Relaxed structures from a DFT study of a C vacancy near the interface of SiO2 on 4H-SiC(11-20)

They can include metastable forms and reference structures, such as a clean host or a free molecule. Learned potentials proposed many of the starting structures, and made any amorphous part.

A periodic cell (C79H4O57Si106, charge +1, net moment 1 μB), relaxed in r2SCAN:
246
Lattice="10.6618 0 0 0 10.0772 0 0.455 0.5969 26.1351" pbc="T T T"
C 8.12 2.135 0.512
Si 2.819 0.183 0.588
C 2.839 2.104 0.574
C 6.444 9.54 0.596
Si 8.149 0.235 0.698
Si 6.348 2.748 0.745
Si 4.585 5.215 0.709
C 4.564 7.103 0.665
C 10.061 7.241 0.738
Si 6.357 7.646 0.653
C 1.109 9.531 0.75
Si 1.033 2.655 0.754
C 0.942 4.55 0.773
C 6.348 4.618 0.803
Si 9.929 5.372 0.774
Si 1.187 7.686 0.882
Si 5.476 0.175 2.12
Si 9.031 2.748 2.121
Si 0.161 0.192 2.219
C 5.474 2.06 2.239
Si 3.717 2.703 2.159
C 3.696 4.586 2.238
C 7.273 7.128 2.222
Si 3.723 7.734 2.248
Si 9.058 7.787 2.228
C 3.706 9.636 2.161
C 9.044 9.675 2.227
C 0.133 2.072 2.253
C 9.034 4.639 2.261
Si 1.917 5.18 2.28
Si 7.256 5.245 2.295
C 1.992 7.051 2.373
Si 2.867 0.239 3.676
Si 8.149 0.215 3.745
C 2.805 2.099 3.72
C 8.139 2.105 3.708
C 6.373 9.629 3.688
Si 1.009 2.696 3.785
Si 6.36 2.71 3.757
C 1.02 4.574 3.813
C 6.346 4.601 3.805
Si 4.572 5.222 3.792
Si 9.913 5.226 3.801
C 9.925 7.132 3.783
C 4.593 7.164 3.815
Si 1.048 7.728 3.822
Si 6.386 7.748 3.766
C 1.096 9.622 3.791
Si 5.477 0.223 5.196
Si 0.141 0.174 5.308
C 0.13 2.059 5.315
C 5.469 2.086 5.297
Si 3.688 2.687 5.283
Si 9.015 2.7 5.285
C 3.683 4.575 5.323
C 9.019 4.585 5.325
Si 1.906 5.189 5.343
Si 7.243 5.215 5.334
C 7.251 7.112 5.309
Si 9.026 7.736 5.316
C 9.017 9.629 5.29
C 1.898 7.093 5.362
Si 3.658 7.682 5.394
Si 8.111 0.175 6.821
C 2.807 2.001 6.807
C 8.122 2.064 6.828
Si 6.353 7.723 6.842
C 6.29 9.615 6.787
Si 1.013 2.663 6.858
Si 6.351 2.687 6.859
C 1.023 4.555 6.874
C 6.351 4.574 6.863
Si 4.575 5.184 6.868
Si 9.903 5.197 6.866
C 4.584 7.085 6.876
C 9.9 7.094 6.858
Si 1.005 7.706 6.889
C 0.993 9.593 6.856
Si 2.76 10.169 6.905
C 5.458 2.051 8.389
C 10.783 2.053 8.402
Si 3.681 2.656 8.379
Si 9.005 2.681 8.389
C 3.68 4.549 8.392
C 9.013 4.569 8.394
Si 1.906 5.187 8.416
Si 7.238 5.202 8.403
C 1.909 7.086 8.408
C 7.236 7.1 8.38
Si 3.685 7.697 8.412
Si 9.01 7.719 8.395
C 3.683 9.585 8.404
C 8.984 9.609 8.371
Si 5.451 10.238 8.377
Si 10.766 10.241 8.406
C 2.779 2.042 9.904
C 8.114 2.054 9.925
Si 6.339 2.675 9.947
C 1.019 4.563 9.95
C 6.353 4.564 9.937
Si 4.576 5.182 9.942
Si 9.906 5.197 9.933
C 4.581 7.075 9.919
C 9.908 7.093 9.925
Si 1.018 7.713 9.948
Si 6.354 7.714 9.926
C 0.995 9.607 9.936
C 6.332 9.604 9.913
Si 2.771 10.231 9.943
Si 8.108 10.237 9.926
Si 1.004 2.677 9.96
Si 3.66 2.666 11.447
C 7.267 7.092 11.449
C 5.436 2.054 11.484
C 10.765 2.067 11.516
Si 8.994 2.68 11.473
C 3.686 4.546 11.471
C 9.024 4.567 11.463
Si 1.919 5.195 11.493
Si 7.247 5.195 11.477
C 1.916 7.09 11.471
Si 3.691 7.696 11.451
Si 9.038 7.723 11.472
C 3.665 9.587 11.467
C 8.993 9.61 11.458
Si 5.43 10.239 11.465
Si 10.768 10.245 11.49
C 2.726 2.021 12.923
C 4.637 7.022 12.916
C 8.075 2.035 13.001
C 6.368 4.558 13.027
Si 4.587 5.145 13.022
Si 9.939 5.219 12.985
C 9.941 7.102 13.012
Si 1.06 7.73 13.029
Si 6.371 7.726 12.968
C 0.986 9.607 13.02
C 6.292 9.617 12.994
Si 2.752 10.22 13.008
Si 8.071 10.216 12.999
Si 1.009 2.712 13.076
Si 6.322 2.676 13.05
C 1.07 4.609 13.061
Si 3.846 7.667 14.419
Si 3.557 2.58 14.454
Si 8.963 2.719 14.455
C 9.026 4.598 14.489
Si 7.276 5.287 14.511
C 7.25 7.147 14.511
C 2.063 7.193 14.546
Si 9.008 7.69 14.543
C 3.709 9.509 14.496
C 8.975 9.546 14.477
Si 10.684 10.205 14.529
C 5.346 2.026 14.577
C 10.709 2.024 14.598
C 3.713 4.484 14.603
Si 1.981 5.313 14.618
Si 5.437 10.209 14.596
H 8.481 9.924 15.381
H 2.853 2.061 15.641
O 0.948 5.04 15.841
O 4.749 7.247 15.751
O 3.048 9.463 15.822
O 6.191 9.451 15.846
O 5.455 2.679 15.891
O 6.425 4.991 15.871
Si 10.003 5.3 15.933
O 9.691 6.911 15.864
O 0.548 9.451 15.878
O 8.436 2.324 15.973
O 0.324 2.419 16.004
Si 4.976 4.272 16.008
Si 6.286 7.804 15.991
Si 1.771 8.392 15.981
Si 9.668 2.788 16.957
O 9.583 4.409 17.232
O 4.345 4.61 17.441
O 6.941 7.468 17.44
O 1.649 7.585 17.362
O 9.671 2.043 18.354
Si 7.172 8.115 18.925
Si 4.556 4.278 19.002
Si 1.735 7.786 18.962
O 8.617 8.863 18.971
O 5.865 9.05 19.146
O 3.316 8.027 19.215
O 4.015 2.807 19.3
O 6.127 4.329 19.36
O 0.641 8.92 19.357
O 3.717 10.424 19.629
Si 9.311 2.098 19.926
O 3.752 5.317 19.915
O 1.402 6.473 19.858
Si 4.415 9.014 19.856
Si 9.842 9.2 20.002
Si 3.306 1.738 20.249
O 1.715 1.987 20.248
O 7.76 2.442 20.164
O 7.205 7.084 20.164
O 9.684 0.648 20.485
Si 6.882 3.697 20.648
O 10.168 3.196 20.741
Si 2.469 5.7 20.812
Si 0.995 2.972 21.306
O 7.755 4.858 21.338
O 1.749 4.394 21.417
O 9.734 8.379 21.383
O 4.61 8.634 21.416
Si 7.189 6.342 21.6
O 3.718 1.781 21.812
O 5.807 3.257 21.751
O 3.027 6.603 22.044
O 5.671 6.343 22.18
Si 4.425 7.356 22.386
Si 5.007 2.213 22.66
O 1.02 2.293 22.791
O 8.12 6.994 22.756
Si 9.003 8.345 22.813
O 5.915 0.931 22.979
O 8.014 9.58 23.128
Si 7.212 0.67 23.901
O 8.099 2.034 23.918
O 4.436 7.888 23.915
O 4.552 2.907 24.04
O 10.06 3.795 24.047
O 10.151 8.28 23.965
Si 0.872 3.14 24.153
O 2.234 4.037 24.338
O 7.603 4.572 24.429
Si 8.66 3.317 24.724
Si 3.653 3.688 25.105
Si 3.979 8.363 25.37
Si 10.322 8.99 25.394
O 6.502 10.485 25.37
O 4.327 5.116 25.531
Si 7.78 5.814 25.486
O 7.46 7.439 25.463
O 0.992 9.963 25.528
O 3.889 10.005 25.463
O 9.18 10.134 25.519
O 0.775 2.462 25.631
H 6.03 2.896 25.723
O 9.388 5.674 25.673
O 2.493 7.753 25.709
H 1.922 5.544 26.037

A periodic cell (C79H4O57Si106, charge +1, net moment 1 μB), relaxed in r2SCAN:
246
Lattice="10.6618 0 0 0 10.0772 0 0.455 0.5969 26.1351" pbc="T T T"
C 8.103 2.115 0.521
Si 2.796 0.169 0.641
C 2.824 2.082 0.59
C 6.413 9.519 0.611
Si 8.117 0.215 0.707
Si 4.577 5.191 0.713
C 4.557 7.083 0.666
C 10.059 7.225 0.738
Si 6.35 7.622 0.657
Si 1.019 2.642 0.762
Si 6.331 2.725 0.757
C 0.938 4.538 0.776
C 6.339 4.596 0.809
Si 9.924 5.357 0.777
C 1.084 9.52 0.763
Si 1.179 7.674 0.885
Si 9.016 2.733 2.129
Si 0.117 0.186 2.215
Si 5.447 0.152 2.156
Si 3.7 2.678 2.171
C 3.687 4.556 2.237
C 7.287 7.098 2.214
Si 9.06 7.771 2.227
C 9.013 9.659 2.228
C 5.458 2.035 2.251
C 0.118 2.067 2.262
C 9.034 4.621 2.267
Si 1.914 5.17 2.281
Si 7.255 5.213 2.3
Si 3.722 7.711 2.252
C 3.672 9.619 2.259
C 1.99 7.04 2.373
C 2.782 2.092 3.737
C 8.129 2.085 3.72
Si 6.407 7.713 3.75
C 6.364 9.596 3.704
Si 2.733 0.234 3.755
Si 8.135 0.198 3.756
Si 0.995 2.705 3.795
Si 6.343 2.659 3.776
C 1.024 4.585 3.822
C 6.353 4.553 3.814
Si 4.588 5.18 3.774
Si 9.912 5.221 3.804
C 4.642 7.083 3.755
C 9.93 7.122 3.786
Si 1.051 7.728 3.821
C 1.009 9.616 3.774
Si 0.112 0.181 5.31
C 5.432 1.997 5.312
C 0.122 2.069 5.325
Si 3.678 2.686 5.293
Si 9.008 2.699 5.291
C 3.7 4.573 5.317
C 9.023 4.583 5.329
Si 1.935 5.221 5.339
Si 7.246 5.197 5.334
C 7.263 7.097 5.308
C 1.978 7.157 5.348
Si 3.81 7.681 5.308
Si 9.033 7.734 5.316
C 9.005 9.626 5.299
Si 5.503 10.157 5.278
Si 2.722 0.237 6.842
Si 8.133 0.176 6.842
C 2.782 2.096 6.838
C 8.121 2.064 6.835
C 9.928 7.114 6.849
C 0.998 9.622 6.845
C 6.356 9.597 6.843
Si 0.999 2.711 6.863
Si 6.34 2.664 6.858
C 1.029 4.598 6.866
C 6.356 4.558 6.861
Si 4.59 5.188 6.863
Si 9.911 5.218 6.862
C 4.615 7.086 6.862
Si 1.043 7.736 6.875
Si 6.386 7.71 6.856
C 3.681 9.617 8.317
C 5.455 2.06 8.396
C 10.784 2.075 8.404
Si 3.683 2.696 8.392
Si 9.007 2.695 8.39
C 3.692 4.579 8.394
C 9.026 4.581 8.391
Si 1.917 5.214 8.412
Si 7.25 5.199 8.402
C 1.925 7.11 8.4
C 7.265 7.095 8.385
Si 3.697 7.723 8.377
Si 9.036 7.729 8.394
C 9.01 9.62 8.382
Si 5.46 10.248 8.378
Si 10.779 10.261 8.405
C 2.786 2.062 9.904
C 8.118 2.069 9.926
Si 6.343 2.689 9.948
C 1.031 4.583 9.946
C 6.36 4.577 9.937
Si 4.587 5.209 9.936
Si 9.917 5.212 9.932
C 4.593 7.105 9.899
C 9.927 7.108 9.924
Si 1.034 7.733 9.941
Si 6.37 7.727 9.921
C 1.011 9.627 9.929
C 6.341 9.617 9.914
Si 2.783 10.252 9.908
Si 8.119 10.251 9.926
Si 1.011 2.697 9.959
Si 3.669 2.684 11.446
C 7.28 7.108 11.446
Si 3.705 7.716 11.436
C 3.677 9.607 11.439
C 5.444 2.069 11.486
C 10.773 2.085 11.515
Si 9.002 2.696 11.473
C 3.697 4.567 11.466
C 9.035 4.583 11.46
Si 1.93 5.215 11.489
Si 7.257 5.21 11.475
C 1.93 7.109 11.465
Si 9.051 7.739 11.469
C 9.004 9.626 11.457
Si 5.442 10.255 11.461
Si 10.78 10.264 11.485
C 2.736 2.039 12.92
C 4.648 7.04 12.905
C 8.084 2.052 13.001
C 6.378 4.575 13.026
Si 4.597 5.162 13.018
Si 9.949 5.235 12.983
C 9.952 7.119 13.01
Si 1.072 7.747 13.023
Si 6.383 7.742 12.964
C 0.997 9.624 13.014
C 6.302 9.633 12.991
Si 2.763 10.238 12.99
Si 8.082 10.232 12.997
Si 1.018 2.73 13.074
Si 6.331 2.693 13.051
C 1.081 4.626 13.057
Si 3.856 7.683 14.408
Si 3.566 2.598 14.452
Si 8.973 2.736 14.454
C 9.036 4.615 14.488
Si 7.286 5.304 14.51
C 2.073 7.21 14.54
C 7.26 7.164 14.51
Si 9.019 7.707 14.541
C 3.72 9.525 14.48
C 8.986 9.562 14.475
Si 10.696 10.222 14.525
C 5.354 2.043 14.576
C 10.719 2.041 14.597
C 3.723 4.501 14.6
Si 1.992 5.33 14.614
Si 5.447 10.225 14.592
H 8.495 9.941 15.38
H 2.861 2.081 15.639
O 4.756 7.265 15.742
O 0.959 5.057 15.838
O 3.053 9.488 15.802
O 6.198 9.467 15.844
O 5.464 2.695 15.89
O 6.433 5.008 15.87
Si 10.013 5.316 15.931
O 9.701 6.927 15.862
O 0.556 9.466 15.874
O 8.445 2.341 15.972
O 0.333 2.434 16.003
Si 4.985 4.288 16.007
Si 6.293 7.82 15.987
Si 1.782 8.41 15.973
Si 9.677 2.804 16.957
O 9.595 4.425 17.231
O 4.351 4.621 17.441
O 6.938 7.481 17.439
O 1.663 7.604 17.356
O 9.676 2.059 18.353
Si 7.165 8.121 18.927
Si 4.552 4.276 19
Si 1.735 7.787 18.959
O 8.612 8.866 18.975
O 5.858 9.059 19.148
O 3.316 8.018 19.224
O 4.017 2.798 19.284
O 6.119 4.328 19.367
O 0.637 8.918 19.357
O 3.694 10.419 19.621
O 1.397 6.47 19.848
Si 9.31 2.105 19.924
O 3.74 5.303 19.919
Si 4.408 9.019 19.856
Si 9.839 9.203 20.003
Si 3.299 1.74 20.239
O 1.711 2.008 20.243
O 7.758 2.444 20.16
O 7.195 7.086 20.163
O 9.685 0.653 20.479
O 10.161 3.201 20.748
Si 6.875 3.694 20.652
Si 2.46 5.702 20.813
Si 0.989 2.98 21.311
O 7.743 4.859 21.34
O 1.734 4.406 21.431
O 9.729 8.387 21.387
O 4.605 8.648 21.418
Si 7.179 6.343 21.599
O 3.714 1.777 21.801
O 5.807 3.244 21.758
O 3.021 6.615 22.038
O 5.663 6.354 22.184
Si 4.416 7.369 22.388
Si 4.998 2.2 22.661
O 1.016 2.289 22.791
O 8.118 6.987 22.752
Si 8.996 8.34 22.815
O 5.897 0.914 22.985
O 7.999 9.567 23.137
Si 7.192 0.651 23.911
O 8.078 2.015 23.932
O 4.421 7.908 23.915
O 4.537 2.886 24.043
O 10.143 8.275 23.968
O 10.045 3.771 24.053
Si 0.861 3.124 24.16
O 2.224 4.017 24.351
O 7.592 4.555 24.434
Si 8.645 3.297 24.734
Si 3.643 3.664 25.114
Si 3.975 8.354 25.383
Si 10.312 8.978 25.4
O 6.48 10.46 25.378
O 4.32 5.092 25.535
Si 7.771 5.794 25.493
O 7.449 7.417 25.464
O 0.982 9.954 25.534
O 3.893 9.993 25.53
O 9.159 10.11 25.534
O 0.761 2.448 25.64
H 6.013 2.875 25.734
O 9.38 5.655 25.679
O 2.485 7.748 25.709
H 1.919 5.53 26.04

A periodic cell (C79H4O57Si106, charge +1, net moment 1 μB), relaxed in r2SCAN:
246
Lattice="10.6618 0 0 0 10.0772 0 0.455 0.5969 26.1351" pbc="T T T"
C 8.094 2.104 0.52
Si 2.782 0.147 0.59
C 2.814 2.063 0.582
C 4.537 7.059 0.639
Si 6.328 7.614 0.648
C 6.403 9.509 0.611
Si 8.101 0.205 0.706
Si 4.562 5.17 0.703
C 10.032 7.213 0.736
C 1.065 9.503 0.746
Si 1.008 2.624 0.756
Si 6.324 2.717 0.758
C 0.92 4.519 0.769
C 6.328 4.589 0.807
Si 9.908 5.343 0.772
Si 1.157 7.656 0.872
Si 9.01 2.723 2.128
Si 5.437 0.145 2.156
Si 0.099 0.168 2.207
Si 3.694 2.641 2.177
C 3.671 4.528 2.234
C 7.252 7.109 2.217
Si 3.707 7.689 2.213
Si 9.028 7.763 2.224
C 3.671 9.592 2.161
C 8.982 9.651 2.236
C 0.112 2.046 2.259
C 5.458 2.029 2.256
C 9.016 4.614 2.261
Si 1.899 5.147 2.273
Si 7.238 5.221 2.296
C 1.97 7.02 2.359
Si 2.765 0.091 3.679
C 8.126 2.088 3.724
C 4.608 7.084 3.737
Si 8.11 0.2 3.774
C 2.802 2 3.762
Si 1.004 2.659 3.794
Si 6.349 2.686 3.773
C 1.013 4.545 3.809
C 6.343 4.572 3.808
Si 4.57 5.178 3.764
Si 9.899 5.203 3.797
C 9.897 7.105 3.775
Si 1.009 7.702 3.801
Si 6.369 7.728 3.762
C 0.997 9.59 3.756
C 6.298 9.616 3.759
Si 3.653 7.681 5.219
Si 0.135 0.175 5.306
C 0.124 2.061 5.33
C 5.464 2.088 5.325
Si 3.682 2.688 5.297
Si 9.01 2.702 5.294
C 3.679 4.577 5.306
C 9.014 4.587 5.33
Si 1.901 5.191 5.329
Si 7.238 5.216 5.331
C 1.893 7.095 5.331
C 7.246 7.113 5.306
Si 9.02 7.737 5.313
C 9.012 9.63 5.305
Si 5.475 0.224 5.356
Si 8.141 0.192 6.848
C 2.8 2.101 6.849
C 8.125 2.084 6.843
Si 4.568 5.229 6.839
C 4.56 7.164 6.799
Si 6.358 7.743 6.838
C 1.076 9.628 6.823
Si 2.844 0.241 6.911
Si 1.008 2.704 6.868
Si 6.352 2.715 6.874
C 1.021 4.588 6.87
C 6.346 4.605 6.866
Si 9.907 5.224 6.862
C 9.916 7.124 6.85
Si 1.034 7.736 6.868
C 6.355 9.629 6.856
Si 0.153 0.193 8.397
Si 5.479 0.193 8.409
C 5.465 2.086 8.404
C 10.795 2.082 8.409
Si 3.694 2.721 8.397
Si 9.016 2.709 8.395
C 3.695 4.609 8.387
C 9.022 4.597 8.393
Si 1.914 5.225 8.409
Si 7.246 5.23 8.403
C 1.92 7.122 8.396
C 7.246 7.125 8.376
Si 3.692 7.745 8.377
Si 9.028 7.746 8.39
C 3.706 9.631 8.403
C 9.034 9.636 8.378
C 2.796 2.083 9.913
C 8.128 2.085 9.931
C 1.032 4.597 9.946
C 6.364 4.598 9.939
Si 4.59 5.228 9.936
Si 9.918 5.229 9.932
C 4.595 7.121 9.894
C 9.924 7.124 9.922
Si 1.035 7.748 9.94
Si 6.372 7.748 9.923
C 1.024 9.641 9.935
C 6.363 9.638 9.931
Si 2.796 10.27 9.945
Si 8.141 10.268 9.932
Si 1.019 2.712 9.963
Si 6.353 2.71 9.956
C 7.284 7.125 11.447
Si 3.709 7.733 11.437
C 5.453 2.087 11.492
C 10.781 2.1 11.519
Si 3.677 2.703 11.453
Si 9.011 2.712 11.476
C 3.702 4.585 11.466
C 9.039 4.599 11.462
Si 1.934 5.23 11.489
Si 7.262 5.228 11.477
C 1.933 7.124 11.463
Si 9.056 7.754 11.47
C 3.688 9.624 11.468
C 9.017 9.641 11.463
Si 5.454 10.273 11.475
Si 10.79 10.279 11.489
C 2.743 2.055 12.926
C 4.654 7.056 12.904
C 8.092 2.067 13.003
C 6.384 4.59 13.028
Si 4.603 5.179 13.018
Si 9.955 5.251 12.984
C 9.958 7.133 13.011
Si 1.078 7.763 13.024
Si 6.389 7.758 12.966
C 1.006 9.639 13.019
C 6.313 9.649 13.002
Si 8.091 10.247 13.003
Si 2.771 10.253 13.009
Si 1.026 2.745 13.078
Si 6.339 2.708 13.055
C 1.086 4.641 13.057
Si 3.861 7.698 14.409
Si 3.574 2.612 14.456
Si 8.98 2.751 14.456
C 9.042 4.63 14.489
Si 7.292 5.318 14.511
C 2.079 7.224 14.539
C 7.267 7.178 14.51
Si 9.026 7.721 14.543
C 3.727 9.54 14.496
C 8.995 9.576 14.48
Si 10.704 10.237 14.529
C 5.363 2.057 14.58
C 10.726 2.055 14.6
C 3.73 4.516 14.6
Si 1.997 5.345 14.614
Si 5.455 10.239 14.601
H 8.502 9.954 15.384
H 2.87 2.096 15.645
O 4.762 7.272 15.739
O 0.965 5.069 15.837
O 3.068 9.489 15.822
O 5.469 2.71 15.894
O 6.439 5.021 15.871
Si 10.02 5.329 15.933
O 9.707 6.94 15.863
O 0.569 9.482 15.877
O 6.205 9.477 15.851
O 0.337 2.446 16.008
O 8.448 2.356 15.971
Si 4.99 4.303 16.008
Si 6.297 7.829 15.987
Si 1.788 8.419 15.977
Si 9.679 2.816 16.959
O 9.601 4.437 17.233
O 4.351 4.628 17.441
O 6.939 7.48 17.437
O 1.657 7.605 17.352
O 9.669 2.065 18.352
Si 7.16 8.117 18.926
Si 4.546 4.258 18.995
Si 1.728 7.773 18.956
O 8.606 8.863 18.975
O 5.851 9.052 19.147
O 3.312 7.995 19.225
O 4.014 2.776 19.263
O 6.112 4.31 19.367
O 0.633 8.901 19.365
O 3.672 10.399 19.618
O 1.387 6.447 19.831
Si 9.303 2.096 19.923
O 3.727 5.273 19.921
Si 4.399 9.005 19.853
Si 9.833 9.193 20.004
Si 3.289 1.728 20.226
O 1.702 2.005 20.232
O 7.749 2.425 20.163
O 7.19 7.074 20.154
O 9.688 0.646 20.473
Si 6.868 3.677 20.652
O 10.149 3.192 20.75
Si 2.445 5.684 20.804
Si 0.978 2.967 21.308
O 7.738 4.845 21.333
O 1.718 4.395 21.435
O 9.71 8.379 21.388
O 4.599 8.633 21.414
Si 7.167 6.327 21.588
O 3.705 1.772 21.787
O 5.802 3.232 21.761
O 3.002 6.605 22.022
O 5.645 6.328 22.159
Si 4.403 7.346 22.37
Si 4.986 2.187 22.655
O 8.094 6.976 22.747
O 1.006 2.27 22.786
Si 8.973 8.328 22.814
O 5.881 0.898 22.981
O 7.979 9.555 23.143
Si 7.171 0.641 23.914
O 8.06 2.004 23.931
O 4.409 7.866 23.901
O 4.523 2.867 24.039
O 10.032 3.752 24.049
O 10.119 8.254 23.966
Si 0.848 3.105 24.155
O 2.21 3.999 24.346
O 7.578 4.542 24.432
Si 8.632 3.284 24.732
Si 3.629 3.646 25.109
Si 3.947 8.328 25.357
Si 10.288 8.961 25.395
O 6.456 10.463 25.384
O 4.308 5.073 25.525
Si 7.759 5.783 25.488
O 7.443 7.408 25.463
O 0.961 9.931 25.519
O 3.851 9.969 25.464
O 9.144 10.102 25.533
O 0.749 2.428 25.634
H 6.001 2.868 25.739
O 9.367 5.638 25.672
O 2.46 7.723 25.696
H 1.9 5.511 26.031

A periodic cell (C79H4O57Si106, charge +2), relaxed in r2SCAN:
246
Lattice="10.6618 0 0 0 10.0772 0 0.455 0.5969 26.1351" pbc="T T T"
C 8.107 2.123 0.513
Si 2.796 0.177 0.588
C 2.828 2.089 0.576
Si 6.346 7.633 0.645
C 6.421 9.528 0.6
Si 8.123 0.227 0.694
Si 1.02 2.647 0.743
Si 6.338 2.737 0.739
Si 4.578 5.197 0.696
C 4.554 7.087 0.655
C 10.052 7.232 0.734
C 1.086 9.524 0.745
C 0.934 4.542 0.766
C 6.34 4.608 0.798
Si 9.92 5.363 0.764
Si 1.174 7.677 0.869
Si 5.458 0.167 2.133
Si 9.018 2.741 2.114
Si 0.12 0.191 2.198
C 5.466 2.049 2.242
Si 3.71 2.682 2.153
C 3.685 4.563 2.23
C 7.271 7.118 2.215
Si 3.714 7.711 2.225
Si 9.05 7.777 2.219
C 3.686 9.618 2.194
C 9.013 9.665 2.228
C 0.123 2.068 2.251
C 9.028 4.63 2.257
Si 1.909 5.17 2.268
Si 7.252 5.232 2.285
C 1.984 7.042 2.363
Si 2.75 0.219 3.633
C 2.798 2.068 3.736
C 8.133 2.099 3.713
C 6.345 9.617 3.714
Si 8.141 0.212 3.753
Si 0.994 2.695 3.785
Si 6.355 2.693 3.756
C 1.019 4.573 3.809
C 6.349 4.582 3.804
Si 4.579 5.185 3.766
Si 9.905 5.221 3.794
C 4.615 7.118 3.765
C 9.918 7.124 3.778
Si 1.034 7.718 3.803
Si 6.396 7.73 3.756
C 1.036 9.612 3.773
Si 0.127 0.186 5.305
Si 5.557 0.205 5.274
C 0.125 2.07 5.32
C 5.457 2.062 5.308
Si 3.684 2.688 5.288
Si 9.009 2.707 5.288
C 3.688 4.576 5.313
C 9.019 4.591 5.325
Si 1.907 5.192 5.335
Si 7.245 5.213 5.33
C 1.921 7.121 5.344
C 7.256 7.112 5.305
Si 3.707 7.574 5.306
Si 9.031 7.738 5.313
C 9.014 9.633 5.296
Si 8.138 0.189 6.839
C 2.797 2.069 6.829
C 8.123 2.076 6.833
C 4.589 7.118 6.846
Si 6.375 7.725 6.845
C 1.023 9.616 6.837
C 6.333 9.616 6.826
Si 0.997 2.701 6.863
Si 6.351 2.697 6.871
C 1.024 4.586 6.869
C 6.353 4.585 6.861
Si 4.58 5.192 6.862
Si 9.904 5.217 6.865
C 9.916 7.115 6.85
Si 1.026 7.724 6.885
Si 2.733 0.223 6.96
C 5.461 2.072 8.396
C 10.788 2.075 8.404
Si 3.692 2.699 8.4
Si 9.008 2.702 8.397
C 3.689 4.584 8.391
C 9.021 4.588 8.392
Si 1.91 5.211 8.418
Si 7.246 5.215 8.408
C 1.918 7.109 8.402
C 7.249 7.112 8.378
Si 3.688 7.72 8.397
Si 9.026 7.733 8.397
C 3.694 9.612 8.369
C 9.008 9.625 8.375
Si 5.468 10.262 8.394
Si 10.78 10.265 8.415
C 2.788 2.067 9.907
C 8.121 2.074 9.927
C 1.028 4.585 9.947
C 6.36 4.585 9.938
Si 4.586 5.211 9.946
Si 9.913 5.217 9.938
C 4.59 7.105 9.902
C 9.919 7.113 9.924
Si 6.367 7.734 9.928
C 1.01 9.629 9.933
C 6.346 9.624 9.917
Si 2.78 10.259 9.948
Si 8.123 10.258 9.935
Si 1.01 2.701 9.967
Si 6.348 2.698 9.958
Si 1.027 7.734 9.951
C 7.277 7.113 11.447
Si 3.701 7.718 11.447
C 5.445 2.075 11.488
C 10.774 2.089 11.517
Si 3.671 2.691 11.457
Si 9.003 2.701 11.48
C 3.695 4.571 11.468
C 9.033 4.588 11.462
Si 1.928 5.218 11.497
Si 7.256 5.216 11.483
C 1.927 7.113 11.466
Si 9.048 7.743 11.477
C 3.679 9.609 11.457
C 9.005 9.63 11.46
Si 5.444 10.261 11.473
Si 10.778 10.268 11.497
C 2.736 2.044 12.924
C 4.647 7.044 12.908
C 8.085 2.056 13.002
C 6.377 4.579 13.027
Si 4.596 5.167 13.027
Si 9.949 5.239 12.99
C 9.951 7.123 13.012
Si 6.382 7.746 12.972
Si 1.07 7.751 13.032
C 0.997 9.628 13.019
C 6.303 9.638 12.996
Si 2.761 10.243 13.009
Si 8.081 10.237 13.006
Si 1.018 2.735 13.083
Si 6.333 2.698 13.058
C 1.08 4.63 13.059
Si 3.854 7.687 14.416
Si 3.567 2.601 14.46
Si 8.974 2.739 14.46
C 9.035 4.618 14.49
Si 7.287 5.307 14.515
C 2.072 7.213 14.543
C 7.259 7.166 14.511
Si 9.017 7.71 14.548
C 3.719 9.528 14.493
C 8.985 9.566 14.479
Si 10.694 10.226 14.534
C 5.356 2.046 14.58
C 10.719 2.044 14.601
C 3.723 4.505 14.603
Si 1.991 5.334 14.621
Si 5.447 10.228 14.603
H 8.493 9.943 15.384
H 2.858 2.079 15.642
O 4.757 7.263 15.743
O 0.957 5.057 15.84
O 3.056 9.484 15.814
O 6.199 9.467 15.847
O 5.459 2.697 15.893
O 6.433 5.008 15.871
Si 10.012 5.317 15.939
O 9.701 6.929 15.864
O 0.557 9.468 15.878
O 8.443 2.342 15.972
O 0.331 2.437 16.005
Si 4.984 4.292 16.015
Si 6.293 7.819 15.994
Si 1.781 8.41 15.983
Si 9.674 2.803 16.962
O 9.591 4.424 17.234
O 4.348 4.626 17.444
O 6.943 7.475 17.439
O 1.659 7.597 17.358
O 9.673 2.053 18.354
Si 7.171 8.118 18.927
Si 4.553 4.271 19.002
Si 1.738 7.781 18.962
O 8.618 8.862 18.969
O 5.863 9.054 19.145
O 3.321 8.009 19.219
O 4.02 2.792 19.278
O 6.122 4.324 19.363
O 0.643 8.914 19.36
O 3.696 10.411 19.62
O 1.398 6.463 19.849
Si 9.307 2.095 19.925
O 3.743 5.294 19.927
Si 4.411 9.011 19.851
Si 9.843 9.198 19.999
Si 3.299 1.734 20.23
O 1.71 2.002 20.233
O 7.755 2.432 20.163
O 7.202 7.083 20.164
O 9.687 0.646 20.481
Si 6.879 3.689 20.646
O 10.157 3.194 20.747
Si 2.458 5.694 20.813
Si 0.988 2.973 21.3
O 7.749 4.851 21.339
O 1.732 4.398 21.434
O 9.726 8.377 21.382
O 4.608 8.637 21.414
Si 7.182 6.334 21.595
O 3.709 1.778 21.795
O 5.809 3.244 21.756
O 3.019 6.604 22.041
O 5.665 6.339 22.178
Si 4.419 7.354 22.373
Si 4.996 2.2 22.647
O 1.015 2.281 22.785
O 8.113 6.98 22.758
Si 8.992 8.333 22.805
O 5.893 0.912 22.98
O 8 9.563 23.142
Si 7.19 0.653 23.897
O 8.08 2.016 23.924
O 4.43 7.888 23.907
O 4.539 2.884 24.037
O 10.048 3.778 24.048
O 10.139 8.267 23.963
Si 0.861 3.124 24.143
O 2.22 4.023 24.346
O 7.588 4.557 24.428
Si 8.646 3.302 24.713
Si 3.643 3.672 25.093
Si 3.97 8.35 25.358
Si 10.309 8.979 25.385
O 6.481 10.478 25.376
O 4.317 5.099 25.526
Si 7.772 5.804 25.473
O 7.451 7.429 25.461
O 0.985 9.948 25.521
O 3.885 9.992 25.486
O 9.169 10.12 25.53
O 0.763 2.447 25.629
H 6.012 2.882 25.725
O 9.379 5.664 25.667
O 2.484 7.745 25.703
H 1.914 5.534 26.028
